Relaxed crystal structures

Ag5Pb2O6 (C2/m), relaxed in r2SCAN:
{"group": "C2/m", "cell": {"a": 12.194, "b": 6.244, "c": 5.701, "beta": 92.12}, "sites": [["Ag", "2a", 0, 0, 0], ["Ag", "4e", 0.25, 0.25, 0], ["Ag", "4i", 0.4795, 0, 0.2544], ["Pb", "4i", 0.1554, 0, 0.4768], ["O", "4i", 0.3004, 0, 0.2581], ["O", "8j", 0.0919, 0.2205, 0.187]]}

Ag5Pb2O6 (P-31m), relaxed in r2SCAN:
{"group": "P-31m", "cell": {"a": 5.971, "c": 6.308}, "sites": [["Ag", "1a", 0, 0, 0], ["Ag", "1b", 0, 0, 0.5], ["Ag", "3f", 0.5, 0, 0], ["Pb", "2d", "1/3", "2/3", 0.5], ["O", "6k", 0.3668, 0, 0.3093]]}

Ag5Pb2O6 (Cm), relaxed in r2SCAN:
{"group": "Cm", "cell": {"a": 11.952, "b": 6.504, "c": 6.783, "beta": 123.9}, "sites": [["Ag", "2a", 0, 0, 0], ["Ag", "4b", 0.239, 0.2505, 0.5037], ["Ag", "4b", 0.2461, 0.2544, 0.9833], ["Pb", "2a", 0.4979, 0, 0.9965], ["Pb", "2a", 0.9763, 0, 0.4818], ["O", "2a", 0.2779, 0, 0.726], ["O", "2a", 0.7189, 0, 0.2894], ["O", "4b", 0.0342, 0.2447, 0.8225], ["O", "4b", 0.4616, 0.257, 0.1728]]}

Ag5Pb2O6 (P1), relaxed in r2SCAN:
{"group": "P1", "cell": {"a": 5.862, "b": 5.964, "c": 5.938, "alpha": 93.74, "beta": 105.53, "gamma": 102.2}, "sites": [["Pb", "1a", 0, 0, 0], ["Pb", "1a", 0.3878, 0.6779, 0.8266], ["Ag", "1a", 0.6012, 0.3003, 0.1981], ["Ag", "1a", 0.1586, 0.5521, 0.2852], ["Ag", "1a", 0.311, 0.1663, 0.5662], ["Ag", "1a", 0.8067, 0.417, 0.7064], ["Ag", "1a", 0.6905, 0.8613, 0.4182], ["O", "1a", 0.2425, 0.3018, 0.9339], ["O", "1a", 0.9699, 0.2022, 0.3056], ["O", "1a", 0.3287, 0.86, 0.1514], ["O", "1a", 0.7632, 0.7088, 0.1059], ["O", "1a", -0.0203, 0.7677, 0.6831], ["O", "1a", 0.6591, 0.057, 0.7361]]}

Ag5Pb2O6 (P-1), relaxed in r2SCAN:
{"group": "P-1", "cell": {"a": 3.448, "b": 6.845, "c": 9.618, "alpha": 111.03, "beta": 101.07, "gamma": 82.12}, "sites": [["Ag", "1f", 0.5, 0, 0.5], ["Ag", "2i", 0.7034, 0.3686, 0.8666], ["Ag", "2i", 0.1657, 0.604, 0.4179], ["Pb", "2i", 0.8003, 0.1427, 0.1713], ["O", "2i", 0.6814, 0.0963, 0.9186], ["O", "2i", 0.2593, 0.3745, 0.2045], ["O", "2i", 0.9503, 0.1348, 0.3942]]}

Ag5Pb2O6 (P-3m1), relaxed in r2SCAN:
{"group": "P-3m1", "cell": {"a": 3.678, "c": 19.538}, "sites": [["Ag", "1a", 0, 0, 0], ["O", "2c", 0, 0, 0.105], ["Pb", "2d", "1/3", "2/3", 0.16], ["O", "2d", "2/3", "1/3", 0.2141], ["Ag", "2d", "2/3", "1/3", 0.3197], ["O", "2d", "2/3", "1/3", 0.4264], ["Ag", "2d", "1/3", "2/3", 0.4328]]}

Ag5Pb2O6 (C2/m), relaxed in r2SCAN:
{"group": "C2/m", "cell": {"a": 18.812, "b": 3.415, "c": 6.812, "beta": 110.86}, "sites": [["Ag", "2a", 0, 0, 0], ["Ag", "4i", 0.1794, 0, 0.3657], ["Ag", "4i", 0.4483, 0, 0.6129], ["Pb", "4i", 0.3371, 0, 0.1424], ["O", "4i", 0.2103, 0, 0.0984], ["O", "4i", 0.8605, 0, 0.382], ["O", "4i", 0.4463, 0, 0.1138]]}

Ag5Pb2O6 (C2), relaxed in r2SCAN:
{"group": "C2", "cell": {"a": 18.734, "b": 3.415, "c": 6.971, "beta": 111.43}, "sites": [["Ag", "2a", 0, 0.03, 0], ["Ag", "4c", 0.1855, -0.0207, 0.3638], ["Ag", "4c", 0.4524, 0.1984, 0.611], ["Pb", "4c", 0.3376, -0.0536, 0.1483], ["O", "4c", 0.2082, -0.0451, 0.0887], ["O", "4c", 0.8509, 0.9411, 0.3792], ["O", "4c", 0.4507, 0.0031, 0.143]]}

Ag5Pb2O6 (C2/m), relaxed in r2SCAN:
{"group": "C2/m", "cell": {"a": 13.541, "b": 3.394, "c": 9.633, "beta": 113.18}, "sites": [["Ag", "2c", 0, 0, 0.5], ["Ag", "4i", 0.9883, 0, 0.8391], ["Ag", "4i", 0.6529, 0, 0.4123], ["Pb", "4i", 0.2599, 0, 0.1674], ["O", "4i", 0.162, 0, 0.9114], ["O", "4i", 0.6547, 0, 0.1934], ["O", "4i", 0.3775, 0, 0.3925]]}

Ag5Pb2O6 (C2/m), relaxed in PBEsol:
{"group": "C2/m", "cell": {"a": 18.543, "b": 3.409, "c": 6.809, "beta": 110.04}, "sites": [["Ag", "2a", 0, 0, 0], ["Ag", "4i", 0.1793, 0, 0.3673], ["Ag", "4i", 0.4461, 0, 0.6078], ["Pb", "4i", 0.338, 0, 0.1419], ["O", "4i", 0.2076, 0, 0.099], ["O", "4i", 0.8611, 0, 0.3832], ["O", "4i", 0.4524, 0, 0.112]]}

Ag5Pb2O6 (P-31m), relaxed in PBEsol:
{"group": "P-31m", "cell": {"a": 5.914, "c": 6.428}, "sites": [["Ag", "2e", 0, 0, 0.2202], ["Ag", "3f", 0.5, 0, 0], ["Pb", "2d", "1/3", "2/3", 0.5], ["O", "6k", 0.3752, 0, 0.3058]]}

Ag5Pb2O6 (P3), relaxed in r2SCAN:
{"group": "P3", "cell": {"a": 6.004, "c": 6.363}, "sites": [["Pb", "1b", "1/3", "2/3", 0.5], ["Ag", "1c", "2/3", "1/3", 0.4932], ["Pb", "1a", 0, 0, 0.1936], ["Ag", "1a", 0, 0, 0.7185], ["Ag", "3d", 0.4919, 0.9968, -0.0125], ["O", "3d", 0.3534, 0.9839, 0.299], ["O", "3d", 0.6237, 0.9914, 0.6839]]}
